Relaxed structures: P21/c XeF4(10-2) on Amm2 BaTiO3(010)

1 cell of XeF4(10-2) on 2 of BaTiO3(010), with [010] along [001]; the film is strained by +0.7% and −2.9% in the plane and +0.8% along its normal. The learned potential PET-MAD placed the film on the substrate, for up to three pairs of terminations. DFT then relaxed up to 6 Å on each side of the interface, with the rest of the substrate held and the rest of the film rigid, and the same atoms of each slab alone.

The interface (14 Ba, 48 F, 42 O, 14 Ti and 12 Xe atoms), relaxed in r2SCAN+rVV10:
130
Lattice="0 5.6833 0 -7.9432 0 0 0 0 56" pbc="T T F"
O -5.959 1.417 7.573
O -1.988 1.417 7.573
Ba -7.94 0.006 8.632
Ba -3.968 0.006 8.632
O -3.977 3.015 8.73
O -0.005 3.015 8.73
Ti -5.948 2.628 8.816
Ti -1.976 2.628 8.816
O -5.961 4.432 10.116
O -1.989 4.432 10.116
O -5.957 1.513 10.236
O -1.985 1.513 10.236
O -3.975 0.065 11.565
O -0.003 0.065 11.565
Ba -7.94 2.854 11.615
Ba -3.969 2.854 11.615
Ti -5.951 5.599 11.562
Ti -1.98 5.599 11.562
O -5.957 1.513 13.025
O -1.986 1.513 13.025
O -5.957 4.354 12.979
O -1.986 4.354 12.979
Ba -3.972 0.007 14.419
Ba 0 0.007 14.419
Ti -5.957 2.783 14.419
Ti -1.986 2.783 14.419
O -3.972 2.919 14.419
O 0 2.919 14.419
O -5.957 1.513 15.813
O -1.986 1.513 15.813
O -5.957 4.354 15.86
O -1.986 4.354 15.86
O -3.972 0.078 17.254
O 0 0.078 17.254
Ba -3.972 2.849 17.254
Ba 0 2.849 17.254
Ti -5.957 5.625 17.254
Ti -1.986 5.625 17.254
O -5.957 4.354 18.648
O -1.986 4.354 18.648
O -5.957 1.513 18.694
O -1.986 1.513 18.694
Ba -3.972 0.007 20.088
Ba 0 0.007 20.088
Ti -5.957 2.783 20.088
Ti -1.986 2.783 20.088
O -3.972 2.919 20.088
O 0 2.919 20.088
O -1.987 1.497 21.426
O -5.957 1.507 21.47
O -5.956 4.333 21.515
O -1.986 4.317 21.491
O -7.922 0.007 22.899
O -3.992 0.008 22.913
Ba -3.956 2.809 22.905
Ba -0.027 2.81 22.903
Ti -5.955 5.581 22.98
Ti -1.977 5.604 23.025
O -1.976 1.42 24.233
O -5.953 4.237 24.297
O -1.981 4.319 24.273
O -5.955 1.354 24.373
O -7.898 2.796 25.628
Ti -6.04 2.757 25.647
O -3.965 2.772 25.61
Ti -2.053 2.632 25.812
Ba -3.981 5.598 26.079
Ba -0.001 5.585 26.221
O -1.993 1.361 26.95
F -2.002 4.137 26.98
F -5.904 4.159 26.978
O -5.963 1.551 27.21
F -7.904 5.134 28.7
F -3.878 5.073 28.689
F -3.88 2.113 28.874
Xe -5.84 2.06 29.131
F -7.795 2.151 29.355
Xe -2.164 5.234 29.797
F -5.432 2.382 31.084
F -2.021 2.411 31.138
F -5.847 5.201 31.071
F -0.831 5.378 31.222
F -7.632 3.082 32.545
F -3.608 4.485 32.509
Xe -1.42 2.307 33
Xe -5.377 5.236 32.966
F -7.131 0.278 33.434
F -3.166 1.529 33.459
F -5.513 2.438 34.49
F -1.558 5.062 34.48
F -0.879 2.179 34.876
F -4.856 5.286 34.873
F -3.191 3.203 35.866
F -7.185 4.227 35.855
Xe -4.878 2.316 36.352
Xe -0.907 5.167 36.353
F -2.588 0.415 36.813
F -6.57 1.439 36.84
F -0.946 2.438 37.839
F -4.934 5.062 37.829
F -4.255 2.179 38.225
F -0.289 5.286 38.222
F -6.567 3.203 39.215
F -2.618 4.227 39.204
Xe -0.311 2.316 39.701
Xe -4.283 5.167 39.701
F -5.965 0.415 40.162
F -2.003 1.439 40.188
F -4.323 2.438 41.188
F -0.367 5.062 41.178
F -7.632 2.179 41.574
F -3.666 5.286 41.57
F -6.051 4.415 42.643
F -2.076 3.093 42.667
Xe -3.854 2.348 43.109
Xe -7.827 5.156 43.096
F -1.653 0.225 43.531
F -5.625 1.601 43.551
F -0.143 2.393 44.697
F -4.104 5.12 44.7
F -3.378 2.275 45.04
F -7.347 5.238 45.024
F -5.809 2.998 46.235
F -1.839 4.511 46.245
Xe -7.632 2.337 46.628
Xe -3.664 5.166 46.635
F -5.473 0.163 47.066
F -1.492 1.655 47.081
F -7.158 2.304 48.525
F -3.195 5.178 48.533

The strained slab of P21/c XeF4(10-2) alone (48 F and 12 Xe atoms), relaxed in r2SCAN+rVV10:
60
Lattice="0 5.6833 0 -7.9432 0 0 0 0 34.56" pbc="T T F"
F -6.141 2.344 6.817
F -2.173 5.105 6.818
F -3.82 2.874 8.2
F -7.792 4.577 8.194
Xe -5.631 2.293 8.689
Xe -1.659 5.159 8.689
F -3.483 0.049 9.142
F -7.458 1.722 9.137
F -1.967 2.383 10.335
F -5.942 5.074 10.33
F -5.126 2.221 10.596
F -1.15 5.234 10.594
F -7.619 3.057 11.792
F -3.647 4.387 11.784
Xe -1.423 2.283 12.224
Xe -5.395 5.161 12.219
F -7.132 0.254 12.688
F -3.165 1.51 12.68
F -5.545 2.421 13.732
F -1.59 5.044 13.722
F -0.911 2.162 14.118
F -4.888 5.268 14.114
F -3.223 3.185 15.108
F -7.217 4.209 15.096
Xe -4.91 2.298 15.594
Xe -0.939 5.149 15.594
F -2.62 0.397 16.055
F -6.602 1.421 16.081
F -0.979 2.421 17.081
F -4.966 5.044 17.071
F -4.288 2.162 17.466
F -0.322 5.268 17.463
F -2.65 4.209 18.445
F -6.599 3.185 18.457
Xe -0.344 2.298 18.943
Xe -4.315 5.149 18.943
F -5.997 0.397 19.403
F -2.035 1.421 19.43
F -4.355 2.421 20.429
F -0.4 5.044 20.42
F -7.664 2.162 20.815
F -3.698 5.268 20.812
F -2.108 3.075 21.908
F -6.083 4.397 21.884
Xe -7.859 5.139 22.338
Xe -3.886 2.33 22.35
F -1.685 0.207 22.773
F -5.658 1.583 22.792
F -0.175 2.375 23.938
F -4.137 5.102 23.942
F -3.411 2.257 24.281
F -7.38 5.22 24.266
F -5.841 2.98 25.477
F -1.872 4.494 25.487
Xe -7.664 2.32 25.869
Xe -3.696 5.148 25.876
F -5.506 0.145 26.307
F -1.524 1.637 26.323
F -7.191 2.286 27.767
F -3.227 5.161 27.774
